Relaxed structures from a DFT study of C on Si's site next to Ti on Si's site in Si3N4 (P63/m)

They can include metastable forms, forms that only their symmetry keeps from distorting, and reference structures, such as a clean host or a free molecule. Many lattices were held, and may come from another functional. Learned potentials proposed many of the starting structures, and made any amorphous part.

A supercell with the defect (1 C, 48 N, 34 Si and 1 Ti atoms), relaxed in r2SCAN:
84
Lattice="3.8027 -6.5865 -5.8122 3.8027 6.5865 -5.8122 7.6055 0 5.8122" pbc="T T T"
N 6.242 -1.96 -9.435
N 6.571 2.181 -9.449
Si 10.018 -1.172 -8.055
Si 5.4 -1.513 -7.992
N 8.97 1.903 -8.032
Si 7.402 2.651 -8.004
N 9.973 -0.195 -6.577
Si 9.802 1.543 -6.556
N 6.573 2.164 -6.556
Si 7.802 -2.704 -6.547
N 6.235 -1.964 -6.55
Si 5.162 1.162 -6.544
N 5.156 -4.62 -5.085
Si 3.582 -3.904 -5.083
N 3.802 -2.189 -5.082
N 8.629 -2.209 -5.102
N 11.404 -2.188 -5.084
Si 5.395 -1.512 -5.108
Si 12.997 -1.513 -5.06
Si 10.012 -1.154 -5.116
N 5.192 0.212 -5.093
N 12.807 0.207 -5.077
N 8.954 2.127 -5.102
Si 7.285 2.739 -5.092
N 4.883 4.519 -5.073
N 7.295 4.491 -5.081
C 6.129 5.388 -5.076
N 6.142 6.267 -3.794
Si 5.999 -5.148 -3.682
N 6.246 -1.958 -3.68
N 9.962 -0.18 -3.666
N 3.8 2.223 -3.653
N 7.579 -4.419 -3.622
N 10.391 -4.401 -3.616
Si 7.814 -2.696 -3.645
N 2.419 -0.214 -3.568
Si 5.163 1.158 -3.636
Si 12.778 1.155 -3.632
Si 9.795 1.559 -3.644
N 6.571 2.171 -3.624
N 11.403 2.194 -3.635
Si 4.039 3.946 -3.639
N 10.078 4.573 -3.494
Si 11.204 -3.915 -2.164
N 3.835 -2.22 -2.166
N 8.661 -2.197 -2.206
N 11.419 -2.192 -2.185
Si 5.415 -1.522 -2.234
Si 10.035 -1.141 -2.196
N 5.197 0.204 -2.188
N 12.797 0.21 -2.18
N 8.975 1.975 -2.172
Si 7.392 2.678 -2.177
N 4.826 4.39 -2.174
N 7.612 4.395 -2.177
Si 2.451 -1.186 -2.092
Si 9.207 5.067 -2.119
N 6.283 -2.013 -0.858
Si 8.981 -5.433 -0.715
N 7.604 -4.395 -0.716
N 10.375 -4.399 -0.718
Si 7.855 -2.685 -0.749
N 10.003 -0.197 -0.721
Si 5.183 1.164 -0.734
Si 2.191 1.435 -0.676
Si 9.816 1.534 -0.714
N 3.772 2.162 -0.74
N 6.584 2.184 -0.727
N 11.407 2.23 -0.705
Si 11.65 3.953 -0.701
N 10.049 4.63 -0.674
N 2.353 -0.321 -0.549
N 8.618 -2.16 0.736
Ti 5.34 -1.598 0.729
N 5.226 0.271 0.732
N 8.972 1.96 0.748
Si 7.388 2.676 0.736
Si 10.03 -1.142 0.754
Si 7.848 -2.684 2.213
Si 5.187 1.167 2.197
Si 9.819 1.515 2.206
N 5.207 0.206 3.648
N 8.666 -2.197 3.659
N 8.972 1.911 3.671

A supercell with the defect (1 C, 48 N, 34 Si and 1 Ti atoms), relaxed in HSE06:
84
Lattice="3.8027 -6.5865 -5.8122 3.8027 6.5865 -5.8122 7.6055 0 5.8122" pbc="T T T"
N 6.57 2.181 -9.45
N 6.244 -1.96 -9.437
Si 10.02 -1.173 -8.058
Si 5.401 -1.514 -7.993
N 8.969 1.899 -8.033
Si 7.401 2.65 -8.006
N 6.235 -1.965 -6.551
N 9.976 -0.196 -6.579
Si 9.801 1.542 -6.555
N 6.571 2.167 -6.557
Si 7.803 -2.705 -6.546
Si 5.161 1.161 -6.542
N 5.154 -4.622 -5.085
Si 3.58 -3.904 -5.084
N 3.802 -2.19 -5.083
N 8.629 -2.209 -5.101
N 11.405 -2.188 -5.085
Si 5.395 -1.515 -5.108
Si 12.998 -1.513 -5.061
Si 10.014 -1.154 -5.117
N 5.194 0.211 -5.092
N 12.806 0.207 -5.076
N 8.951 2.121 -5.102
Si 7.282 2.742 -5.093
N 4.89 4.52 -5.074
N 7.295 4.494 -5.08
C 6.127 5.392 -5.077
N 6.142 6.262 -3.802
Si 5.999 -5.151 -3.683
N 6.245 -1.962 -3.678
N 9.966 -0.181 -3.666
N 3.801 2.225 -3.654
N 7.578 -4.421 -3.622
N 10.391 -4.401 -3.617
Si 7.815 -2.698 -3.643
N 2.42 -0.213 -3.568
Si 5.163 1.157 -3.635
Si 12.776 1.155 -3.631
Si 9.794 1.559 -3.644
N 6.569 2.173 -3.625
N 11.402 2.195 -3.634
Si 4.042 3.946 -3.64
N 10.074 4.577 -3.502
Si 11.205 -3.916 -2.165
N 3.835 -2.222 -2.167
N 8.658 -2.195 -2.203
N 11.419 -2.192 -2.186
Si 5.415 -1.524 -2.233
Si 10.036 -1.141 -2.196
N 5.197 0.203 -2.186
N 12.797 0.21 -2.179
N 8.975 1.975 -2.171
Si 7.391 2.679 -2.178
N 4.827 4.391 -2.173
N 7.614 4.395 -2.176
Si 2.452 -1.187 -2.091
Si 9.209 5.067 -2.12
N 6.276 -2.012 -0.848
Si 8.979 -5.433 -0.715
N 7.601 -4.394 -0.715
N 10.374 -4.399 -0.72
Si 7.852 -2.684 -0.746
N 10.005 -0.197 -0.721
Si 5.183 1.165 -0.734
Si 2.191 1.433 -0.675
Si 9.817 1.535 -0.713
N 3.771 2.16 -0.739
N 6.584 2.185 -0.729
N 11.408 2.231 -0.702
Si 11.653 3.953 -0.7
N 10.052 4.631 -0.675
N 2.352 -0.327 -0.543
N 8.619 -2.161 0.737
Ti 5.332 -1.59 0.73
N 5.229 0.271 0.732
N 8.973 1.961 0.749
Si 7.389 2.677 0.735
Si 10.031 -1.142 0.754
Si 7.847 -2.683 2.213
Si 5.187 1.168 2.197
Si 9.82 1.516 2.206
N 5.206 0.206 3.648
N 8.664 -2.194 3.659
N 8.973 1.91 3.672

A supercell with the defect (1 C, 48 N, 34 Si and 1 Ti atoms), relaxed in PBEsol:
84
Lattice="3.8027 -6.5865 -5.8122 3.8027 6.5865 -5.8122 7.6055 0 5.8122" pbc="T T T"
N 6.252 -1.972 -9.435
N 6.555 2.182 -9.449
Si 10.025 -1.155 -8.058
Si 5.407 -1.527 -7.992
N 8.96 1.909 -8.036
Si 7.386 2.653 -8.005
N 6.247 -1.976 -6.551
N 9.972 -0.178 -6.578
Si 9.794 1.563 -6.555
N 6.56 2.166 -6.554
Si 7.819 -2.712 -6.548
Si 5.153 1.151 -6.543
N 5.145 -4.61 -5.085
Si 3.566 -3.9 -5.083
N 3.804 -2.188 -5.083
N 8.645 -2.213 -5.103
N 11.402 -2.189 -5.083
Si 5.403 -1.528 -5.11
Si 13.001 -1.529 -5.059
Si 10.02 -1.141 -5.118
N 5.189 0.199 -5.094
N 12.8 0.193 -5.077
N 8.946 2.158 -5.103
Si 7.267 2.758 -5.091
N 4.9 4.528 -5.074
N 7.295 4.509 -5.078
C 6.133 5.405 -5.075
N 6.142 6.272 -3.806
Si 5.993 -5.142 -3.683
N 6.258 -1.97 -3.681
N 9.96 -0.164 -3.67
N 3.801 2.225 -3.657
N 7.579 -4.426 -3.622
N 10.376 -4.408 -3.617
Si 7.832 -2.704 -3.644
N 2.429 -0.199 -3.564
Si 5.154 1.146 -3.638
Si 12.767 1.144 -3.632
Si 9.786 1.58 -3.646
N 6.557 2.172 -3.625
N 11.402 2.196 -3.636
Si 4.057 3.944 -3.642
N 10.085 4.563 -3.496
Si 11.188 -3.914 -2.164
N 3.837 -2.221 -2.165
N 8.677 -2.196 -2.207
N 11.419 -2.192 -2.188
Si 5.423 -1.537 -2.235
Si 10.045 -1.125 -2.199
N 5.193 0.189 -2.19
N 12.792 0.198 -2.18
N 8.965 1.987 -2.171
Si 7.373 2.681 -2.175
N 4.841 4.391 -2.174
N 7.609 4.396 -2.172
Si 2.465 -1.17 -2.086
Si 9.211 5.051 -2.117
N 6.292 -2.024 -0.855
Si 8.97 -5.446 -0.715
N 7.603 -4.393 -0.714
N 10.359 -4.399 -0.718
Si 7.874 -2.685 -0.747
N 10.01 -0.183 -0.721
Si 5.174 1.143 -0.732
Si 2.185 1.441 -0.675
Si 9.811 1.551 -0.714
N 3.771 2.154 -0.742
N 6.569 2.177 -0.726
N 11.408 2.232 -0.704
Si 11.667 3.952 -0.699
N 10.059 4.619 -0.673
N 2.355 -0.316 -0.534
N 8.634 -2.153 0.737
Ti 5.347 -1.63 0.728
N 5.224 0.239 0.732
N 8.963 1.97 0.749
Si 7.371 2.677 0.736
Si 10.043 -1.126 0.756
Si 7.866 -2.683 2.213
Si 5.178 1.146 2.195
Si 9.814 1.531 2.207
N 5.201 0.191 3.649
N 8.681 -2.19 3.659
N 8.961 1.917 3.673

A supercell with the defect (1 C, 48 N, 34 Si and 1 Ti atoms), relaxed in RPBE:
84
Lattice="3.8027 -6.5865 -5.8122 3.8027 6.5865 -5.8122 7.6055 0 5.8122" pbc="T T T"
N 6.251 -1.967 -9.434
N 6.559 2.179 -9.449
Si 10.024 -1.156 -8.056
Si 5.407 -1.524 -7.991
N 8.959 1.904 -8.035
Si 7.389 2.651 -8.004
N 6.247 -1.97 -6.551
N 9.968 -0.181 -6.577
Si 9.794 1.559 -6.555
N 6.566 2.158 -6.555
Si 7.817 -2.709 -6.548
Si 5.154 1.152 -6.543
N 5.145 -4.613 -5.085
Si 3.568 -3.901 -5.083
N 3.803 -2.188 -5.082
N 8.642 -2.21 -5.103
N 11.402 -2.188 -5.083
Si 5.403 -1.524 -5.11
Si 13.001 -1.525 -5.058
Si 10.018 -1.142 -5.117
N 5.191 0.201 -5.094
N 12.805 0.196 -5.076
N 8.947 2.152 -5.103
Si 7.27 2.748 -5.092
N 4.889 4.53 -5.073
N 7.292 4.499 -5.079
C 6.13 5.401 -5.075
N 6.14 6.274 -3.8
Si 5.993 -5.142 -3.682
N 6.26 -1.964 -3.682
N 9.955 -0.166 -3.669
N 3.799 2.225 -3.656
N 7.578 -4.423 -3.621
N 10.38 -4.409 -3.616
Si 7.83 -2.701 -3.645
N 2.424 -0.202 -3.565
Si 5.155 1.147 -3.637
Si 12.77 1.145 -3.632
Si 9.787 1.576 -3.646
N 6.563 2.163 -3.625
N 11.403 2.195 -3.636
Si 4.052 3.945 -3.64
N 10.09 4.569 -3.491
Si 11.19 -3.915 -2.164
N 3.839 -2.221 -2.164
N 8.675 -2.195 -2.208
N 11.419 -2.191 -2.187
Si 5.424 -1.533 -2.237
Si 10.043 -1.126 -2.199
N 5.195 0.192 -2.189
N 12.794 0.2 -2.18
N 8.965 1.982 -2.171
Si 7.377 2.68 -2.177
N 4.838 4.393 -2.174
N 7.61 4.396 -2.175
Si 2.463 -1.172 -2.088
Si 9.212 5.055 -2.116
N 6.297 -2.016 -0.859
Si 8.973 -5.444 -0.715
N 7.603 -4.394 -0.714
N 10.363 -4.401 -0.718
Si 7.873 -2.685 -0.749
N 10.004 -0.185 -0.722
Si 5.176 1.147 -0.732
Si 2.184 1.441 -0.676
Si 9.81 1.547 -0.714
N 3.77 2.157 -0.742
N 6.573 2.176 -0.727
N 11.407 2.232 -0.705
Si 11.663 3.953 -0.7
N 10.058 4.623 -0.672
N 2.353 -0.314 -0.541
N 8.628 -2.15 0.737
Ti 5.348 -1.626 0.728
N 5.229 0.247 0.732
N 8.961 1.963 0.749
Si 7.373 2.676 0.736
Si 10.039 -1.128 0.755
Si 7.865 -2.683 2.214
Si 5.18 1.15 2.195
Si 9.812 1.527 2.206
N 5.204 0.194 3.648
N 8.68 -2.19 3.66
N 8.96 1.912 3.672
